Relaxed point defects in NdSb (Fm-3m)

Each is one defect in a periodic cell, named by the atoms that it adds and removes. Nearby atoms may have rearranged, and its site needn't be the most stable one. Unless it was free, the lattice is the bulk crystal's, which may come from another functional.

One interstitial H atom (HNd16Sb16), relaxed in r2SCAN+rVV10 with the lattice free:
33
Lattice="-6.3702 6.3883 6.3702 -6.3522 -6.3522 6.3522 6.3883 -6.3702 6.3702" pbc="T T T"
Nd -3.169 -0.012 3.19
Sb 0.017 -0.016 3.156
Sb -3.167 3.172 3.193
Nd 0.006 -0.027 6.294
Sb -3.149 -6.372 6.372
Sb 3.217 -6.377 6.378
Sb -6.339 -3.182 6.372
Nd -3.155 -3.188 6.37
Sb 0.032 -3.198 6.374
Nd -6.349 0.002 6.376
Sb -3.165 -0.001 6.374
Sb -6.344 3.184 6.378
Nd -6.356 6.369 6.369
Nd 0.024 -9.473 9.571
Nd -3.151 -6.369 9.556
Sb 0.035 -6.335 9.56
Nd -6.335 -3.184 9.556
Sb -3.153 -3.187 9.551
Nd 0.032 -3.177 9.563
Nd -9.44 -0.009 9.571
Sb -6.302 0.002 9.56
Nd -3.144 -0.001 9.563
Sb -9.544 3.182 9.559
Nd -6.349 3.186 9.56
Sb -3.165 3.188 9.563
H -0.941 -0.974 10.536
Nd -3.137 -9.548 12.732
Nd -9.515 -3.17 12.732
Nd -3.152 -3.185 12.747
Nd -6.335 0.006 12.746
Sb -3.156 -6.367 12.751
Sb -6.334 -3.189 12.751
Sb -6.227 -6.26 15.822
